Relaxed structures from a DFT study of the recoil ejection of CH from the surface of diamond(111), with one H on each top C atom

They can include metastable forms, forms that only their symmetry keeps from distorting, and reference structures, such as a clean host or a free molecule. Many lattices were held, and may come from another functional. Learned potentials proposed many of the starting structures, and made any amorphous part.

A slab (96 C and 32 H atoms), relaxed in r2SCAN with the first 48 atoms held:
128
Lattice="10.0616 0 0 -5.0308 8.7136 0 0 0 20.8" pbc="T T F"
H 1.258 0.726 2
H 3.773 0.726 2
H 6.288 0.726 2
H 8.804 0.726 2
H 0 2.905 2
H 2.515 2.905 2
H 5.031 2.905 2
H 7.546 2.905 2
H -1.258 5.083 2
H 1.258 5.083 2
H 3.773 5.083 2
H 6.288 5.083 2
H -2.515 7.261 2
H 0 7.261 2
H 2.515 7.261 2
H 5.031 7.261 2
C 1.258 0.726 3.101
C 3.773 0.726 3.101
C 6.288 0.726 3.101
C 8.804 0.726 3.101
C 0 2.905 3.101
C 2.515 2.905 3.101
C 5.031 2.905 3.101
C 7.546 2.905 3.101
C -1.258 5.083 3.101
C 1.258 5.083 3.101
C 3.773 5.083 3.101
C 6.288 5.083 3.101
C -2.515 7.261 3.101
C 0 7.261 3.101
C 2.515 7.261 3.101
C 5.031 7.261 3.101
C 0 0 3.614
C 2.515 0 3.614
C 5.031 0 3.614
C 7.546 0 3.614
C -1.258 2.178 3.614
C 1.258 2.178 3.614
C 3.773 2.178 3.614
C 6.289 2.178 3.614
C -2.515 4.357 3.614
C 0 4.357 3.614
C 2.515 4.357 3.614
C 5.031 4.357 3.614
C -3.773 6.535 3.614
C -1.258 6.535 3.614
C 1.258 6.535 3.614
C 3.773 6.535 3.614
C 0 0 5.155
C 2.515 0 5.155
C 5.031 0 5.155
C 7.546 0 5.155
C -1.258 2.179 5.155
C 1.258 2.179 5.155
C 3.773 2.179 5.155
C 6.288 2.179 5.155
C -2.515 4.357 5.155
C 0 4.357 5.155
C 2.515 4.357 5.155
C 5.031 4.357 5.155
C -3.773 6.535 5.155
C -1.258 6.535 5.155
C 1.258 6.535 5.155
C 3.773 6.535 5.155
C 0 1.452 5.668
C 2.515 1.452 5.668
C 5.031 1.452 5.667
C 7.546 1.452 5.668
C -1.258 3.631 5.667
C 1.258 3.631 5.668
C 3.773 3.631 5.667
C 6.288 3.631 5.667
C -2.516 5.809 5.668
C 0 5.809 5.668
C 2.515 5.809 5.668
C 5.031 5.809 5.668
C -3.773 7.987 5.668
C -1.258 7.988 5.668
C 1.258 7.988 5.668
C 3.773 7.988 5.668
C 0 1.452 7.215
C 2.515 1.452 7.215
C 5.031 1.452 7.215
C 7.546 1.452 7.215
C -1.258 3.631 7.215
C 1.257 3.631 7.215
C 3.773 3.631 7.215
C 6.288 3.631 7.215
C -2.516 5.809 7.215
C 0 5.809 7.215
C 2.515 5.809 7.215
C 5.031 5.809 7.215
C -3.773 7.987 7.215
C -1.258 7.987 7.215
C 1.258 7.988 7.215
C 3.773 7.988 7.215
C 1.258 0.726 7.702
C 3.773 0.726 7.702
C 6.288 0.726 7.702
C 8.804 0.726 7.702
C 0 2.905 7.702
C 2.515 2.905 7.702
C 5.03 2.905 7.702
C 7.545 2.905 7.702
C -1.258 5.083 7.702
C 1.258 5.083 7.702
C 3.773 5.083 7.702
C 6.288 5.083 7.702
C -2.515 7.261 7.702
C 0 7.261 7.702
C 2.515 7.262 7.702
C 5.031 7.261 7.702
H 1.258 0.726 8.807
H 3.774 0.727 8.806
H 6.288 0.727 8.806
H 8.803 0.727 8.807
H -0.001 2.905 8.806
H 2.515 2.905 8.806
H 5.031 2.905 8.806
H 7.545 2.905 8.806
H -1.258 5.083 8.806
H 1.257 5.083 8.806
H 3.773 5.083 8.806
H 6.288 5.083 8.806
H -2.516 7.261 8.806
H 0.001 7.261 8.806
H 2.515 7.261 8.806
H 5.031 7.261 8.806
